Relaxed surfaces of C12Hf8Zr8F9 (P-3m1)

Miller indices refer to the conventional cell with roughly a = 6.7 Å, c = 12.4 Å. A slab's termination, or an adsorbate's site, needn't be the most stable one. Unless it was free, the lattice is the bulk crystal's, which may come from another functional.

A (10-10) slab (24 C, 18 F, 16 Hf and 16 Zr atoms), relaxed in RPBE with the first 44 atoms held:
74
Lattice="6.7228 0 0 0 12.763 0 0 0 28.596" pbc="T T F"
C 0 0 11.381
C 3.361 0 11.381
Zr 0 3.838 11.369
Zr 3.361 4.054 11.381
F 3.361 6.381 11.381
Zr 3.361 8.709 11.381
Zr 0 8.925 11.394
C 1.715 2.765 12.332
C 5.007 2.765 12.332
Hf 1.69 11.479 12.346
Hf 5.033 11.479 12.346
F 1.469 7.63 12.474
F 5.254 7.63 12.474
Hf 0 1.269 13.322
Hf 3.361 1.284 13.311
F 0 5.136 13.322
C 3.361 9.998 13.282
C 0 10.085 13.322
F 3.361 5.133 13.566
C 1.681 0 14.292
C 5.042 0 14.292
Zr 1.691 3.838 14.299
Zr 5.032 3.838 14.299
Zr 1.67 8.925 14.286
Zr 5.053 8.925 14.286
F 0 7.63 15.018
C 3.361 2.678 15.263
C 0 2.765 15.303
F 3.361 7.627 15.263
Hf 0 11.479 15.274
Hf 3.361 11.494 15.263
F 1.892 5.133 16.111
F 4.83 5.133 16.111
Hf 1.671 1.284 16.239
Hf 5.052 1.284 16.239
C 1.646 9.998 16.253
C 5.077 9.998 16.253
C 0 0 17.204
C 3.361 0 17.204
Zr 3.361 3.838 17.191
Zr 0 4.054 17.204
F 0 6.381 17.204
Zr 0 8.709 17.204
Zr 3.361 8.925 17.216
F 3.361 4.061 7.073
F 0 4.395 7.211
Zr 1.669 3.652 8.504
Zr 5.054 3.652 8.504
C 0 2.531 9.405
C 3.361 2.666 9.548
F 1.443 5.124 9.984
F 5.28 5.124 9.984
Hf 1.692 1.312 10.579
Hf 5.031 1.312 10.579
C 1.739 9.866 10.733
C 4.984 9.866 10.733
C 1.65 2.784 18.126
C 5.073 2.784 18.126
Hf 1.673 11.439 18.125
Hf 5.049 11.439 18.125
F 1.904 7.655 18.334
F 4.819 7.655 18.334
Hf 0 1.342 18.977
Hf 3.361 1.313 18.98
C 0 10.041 19.108
C 3.361 10.128 19.152
C 1.676 0.082 20.065
C 5.046 0.082 20.065
Zr 1.687 8.932 20.199
Zr 5.036 8.932 20.199
Hf 0 11.572 20.811
Hf 3.361 11.592 20.838
F 0 7.686 20.92
F 3.361 7.701 20.94

A (10-10) slab (24 C, 18 F, 16 Hf and 16 Zr atoms), relaxed in RPBE with the first 37 atoms held:
74
Lattice="6.7228 0 0 0 12.763 0 0 0 28.596" pbc="T T F"
F 3.361 4.061 5.823
F 0 4.395 5.961
Zr 1.669 3.652 7.254
Zr 5.054 3.652 7.254
C 0 2.531 8.155
C 3.361 2.666 8.298
F 1.443 5.124 8.734
F 5.28 5.124 8.734
Hf 1.692 1.312 9.329
Hf 5.031 1.312 9.329
C 1.739 9.866 9.483
C 4.984 9.866 9.483
C 0 0 10.131
C 3.361 0 10.131
Zr 0 3.838 10.119
Zr 3.361 4.054 10.131
F 3.361 6.381 10.131
Zr 3.361 8.709 10.131
Zr 0 8.925 10.144
C 1.715 2.765 11.082
C 5.007 2.765 11.082
Hf 1.69 11.479 11.096
Hf 5.033 11.479 11.096
F 1.469 7.63 11.224
F 5.254 7.63 11.224
C 3.361 9.998 12.032
Hf 0 1.269 12.072
Hf 3.361 1.284 12.061
F 0 5.136 12.072
C 0 10.085 12.072
F 3.361 5.133 12.316
C 1.681 0 13.042
C 5.042 0 13.042
Zr 1.691 3.838 13.049
Zr 5.032 3.838 13.049
Zr 1.67 8.925 13.036
Zr 5.053 8.925 13.036
C 0 2.725 13.984
C 3.361 2.686 14.008
F 0 7.619 14.04
F 3.361 7.633 14.03
Hf 0 11.475 14.002
Hf 3.361 11.476 13.993
Hf 1.674 1.276 14.945
Hf 5.049 1.276 14.945
F 1.757 5.15 14.921
F 4.966 5.15 14.921
C 1.67 10.049 14.975
C 5.052 10.049 14.975
C 0 0.028 15.915
C 3.361 0.016 15.907
Zr 3.361 3.82 15.936
Zr 0 8.884 15.99
Zr 3.361 8.918 15.976
Zr 0 3.944 16.093
C 1.692 2.698 16.871
C 5.031 2.698 16.871
F 1.752 7.659 16.928
F 4.971 7.659 16.928
Hf 1.679 11.456 16.862
Hf 5.043 11.456 16.862
F 0 5.529 17.276
Hf 0 1.293 17.725
Hf 3.361 1.289 17.713
C 0 10.1 17.883
C 3.361 10.117 17.878
C 1.678 0.057 18.817
C 5.045 0.057 18.817
Zr 1.684 8.922 18.921
Zr 5.039 8.922 18.921
F 3.361 7.64 19.561
Hf 0 11.566 19.579
Hf 3.361 11.563 19.579
F 0 7.736 19.702

A (10-10) slab (24 C, 18 F, 16 Hf and 16 Zr atoms), relaxed in RPBE with the first 43 atoms held:
74
Lattice="6.7228 0 0 0 12.763 0 0 0 28.596" pbc="T T F"
F 0 7.686 6.426
F 3.361 7.701 6.406
Hf 0 11.572 6.535
Hf 3.361 11.592 6.508
Zr 1.687 8.932 7.147
Zr 5.036 8.932 7.147
C 1.676 0.082 7.281
C 5.046 0.082 7.281
C 0 10.041 8.238
C 3.361 10.128 8.194
Hf 0 1.342 8.369
Hf 3.361 1.313 8.366
F 1.904 7.655 9.012
F 4.819 7.655 9.012
C 1.65 2.784 9.22
C 5.073 2.784 9.22
Hf 1.673 11.439 9.221
Hf 5.049 11.439 9.221
C 0 0 10.142
C 3.361 0 10.142
Zr 0 4.054 10.142
F 0 6.381 10.142
Zr 0 8.709 10.142
Zr 3.361 8.925 10.13
Zr 3.361 3.838 10.155
Hf 1.671 1.284 11.107
Hf 5.052 1.284 11.107
C 1.646 9.998 11.093
C 5.077 9.998 11.093
F 1.892 5.133 11.235
F 4.83 5.133 11.235
C 0 2.765 12.043
C 3.361 2.678 12.083
F 3.361 7.627 12.083
Hf 0 11.479 12.072
Hf 3.361 11.494 12.083
F 0 7.63 12.328
Zr 1.691 3.838 13.047
Zr 5.032 3.838 13.047
C 1.681 0 13.054
C 5.042 0 13.054
Zr 1.67 8.925 13.06
Zr 5.053 8.925 13.06
F 3.361 5.114 13.871
Hf 0 1.262 13.975
Hf 3.361 1.281 13.984
C 3.361 10.018 14.014
C 0 10.068 14.022
F 0 5.098 14.065
F 1.547 7.48 14.685
F 5.176 7.48 14.685
C 1.704 2.742 15.009
C 5.019 2.742 15.009
Hf 1.696 11.403 15.097
Hf 5.027 11.403 15.097
C 3.361 0.047 15.948
C 0 0.051 15.921
Zr 0 3.853 16.034
Zr 3.361 4.049 15.996
Zr 3.361 8.684 15.981
Zr 0 8.844 15.957
F 3.361 6.181 16.332
C 1.719 9.785 16.616
C 5.004 9.785 16.616
Hf 1.69 1.317 16.751
Hf 5.033 1.317 16.751
F 1.353 5.102 17.481
F 5.37 5.102 17.481
C 3.361 2.657 17.809
C 0 2.495 17.954
Zr 1.664 3.594 18.89
Zr 5.059 3.594 18.89
F 0 4.26 20.225
F 3.361 3.965 20.324

A (10-10) slab with CO added as an adsorbate (25 C, 18 F, 16 Hf, 1 O and 16 Zr atoms), relaxed in RPBE with the first 43 atoms held:
76
Lattice="6.7228 0 0 0 12.763 0 0 0 28.596" pbc="T T F"
F 0 7.686 6.426
F 3.361 7.701 6.406
Hf 0 11.572 6.535
Hf 3.361 11.592 6.508
Zr 1.687 8.932 7.147
Zr 5.036 8.932 7.147
C 1.676 0.082 7.281
C 5.046 0.082 7.281
C 0 10.041 8.238
C 3.361 10.128 8.194
Hf 0 1.342 8.369
Hf 3.361 1.313 8.366
F 1.904 7.655 9.012
F 4.819 7.655 9.012
C 1.65 2.784 9.22
C 5.073 2.784 9.22
Hf 1.673 11.439 9.221
Hf 5.049 11.439 9.221
C 0 0 10.142
C 3.361 0 10.142
Zr 0 4.054 10.142
F 0 6.381 10.142
Zr 0 8.709 10.142
Zr 3.361 8.925 10.13
Zr 3.361 3.838 10.155
Hf 1.671 1.284 11.107
Hf 5.052 1.284 11.107
C 1.646 9.998 11.093
C 5.077 9.998 11.093
F 1.892 5.133 11.235
F 4.83 5.133 11.235
C 0 2.765 12.043
C 3.361 2.678 12.083
F 3.361 7.627 12.083
Hf 0 11.479 12.072
Hf 3.361 11.494 12.083
F 0 7.63 12.328
Zr 1.691 3.838 13.047
Zr 5.032 3.838 13.047
C 1.681 0 13.054
C 5.042 0 13.054
Zr 1.67 8.925 13.06
Zr 5.053 8.925 13.06
Hf 3.369 1.294 13.977
Hf 6.712 1.287 13.966
F 3.357 5.148 14.033
C 3.35 10.022 14.028
C 0.011 10.063 14.04
F 0.008 5.131 14.052
F 1.631 7.59 14.859
F 5.139 7.562 14.892
C 1.696 2.676 14.99
C 5.028 2.669 14.973
Hf 1.692 11.518 14.951
Hf 5.029 11.454 15.053
C 0.003 0.026 15.893
C 3.361 0.007 15.911
Zr 3.356 3.847 15.948
Zr 0.004 3.802 15.962
Zr 6.655 8.929 15.963
Zr 3.44 8.816 16.131
C 5.065 9.911 16.695
Hf 1.684 1.235 16.809
Hf 5.038 1.298 16.75
C 1.671 9.992 16.941
F 1.558 5.079 17.127
F 5.175 5.069 17.141
F 3.392 7.141 17.23
C 3.36 2.587 17.837
C 1.675 10.991 17.778
C 0.003 2.537 17.93
O 1.677 11.915 18.55
Zr 1.682 3.694 18.77
Zr 5.042 3.685 18.775
F 6.721 4.54 19.982
F 3.366 4.187 20.177

A (10-10) slab (24 C, 18 F, 16 Hf and 16 Zr atoms), relaxed in RPBE with the first 43 atoms held:
74
Lattice="6.7228 0 0 0 12.763 0 0 0 28.596" pbc="T T F"
F 0 7.686 6.426
F 3.361 7.701 6.406
Hf 0 11.572 6.535
Hf 3.361 11.592 6.508
Zr 1.687 8.932 7.147
Zr 5.036 8.932 7.147
C 1.676 0.082 7.281
C 5.046 0.082 7.281
C 0 10.041 8.238
C 3.361 10.128 8.194
Hf 0 1.342 8.369
Hf 3.361 1.313 8.366
F 1.904 7.655 9.012
F 4.819 7.655 9.012
C 1.65 2.784 9.22
C 5.073 2.784 9.22
Hf 1.673 11.439 9.221
Hf 5.049 11.439 9.221
C 0 0 10.142
C 3.361 0 10.142
Zr 0 4.054 10.142
F 0 6.381 10.142
Zr 0 8.709 10.142
Zr 3.361 8.925 10.13
Zr 3.361 3.838 10.155
Hf 1.671 1.284 11.107
Hf 5.052 1.284 11.107
C 1.646 9.998 11.093
C 5.077 9.998 11.093
F 1.892 5.133 11.235
F 4.83 5.133 11.235
C 0 2.765 12.043
C 3.361 2.678 12.083
F 3.361 7.627 12.083
Hf 0 11.479 12.072
Hf 3.361 11.494 12.083
F 0 7.63 12.328
Zr 1.691 3.838 13.047
Zr 5.032 3.838 13.047
C 1.681 0 13.054
C 5.042 0 13.054
Zr 1.67 8.925 13.06
Zr 5.053 8.925 13.06
Hf 0 1.265 13.969
Hf 3.361 1.274 13.977
F 0.001 5.113 14.045
F 3.361 5.13 14.017
C 3.362 10.047 13.987
C 0 10.075 14.005
F 1.626 7.524 14.753
F 5.097 7.526 14.755
C 1.701 2.688 14.973
C 5.022 2.687 14.972
Hf 1.691 11.431 15.061
Hf 5.032 11.431 15.061
C 3.361 0.05 15.944
C 0 0.061 15.926
Zr 6.722 3.825 15.965
Zr 3.363 3.885 15.954
Zr 0.001 8.903 16.007
Zr 3.362 8.817 16.145
C 1.66 9.929 16.646
C 5.065 9.93 16.647
Hf 1.686 1.306 16.757
Hf 5.037 1.307 16.757
F 1.534 5.099 17.122
F 5.191 5.1 17.124
F 3.363 7.09 17.206
C 3.361 2.628 17.833
C 0.001 2.569 17.93
Zr 1.68 3.721 18.769
Zr 5.044 3.72 18.769
F 0 4.574 19.978
F 3.361 4.209 20.175
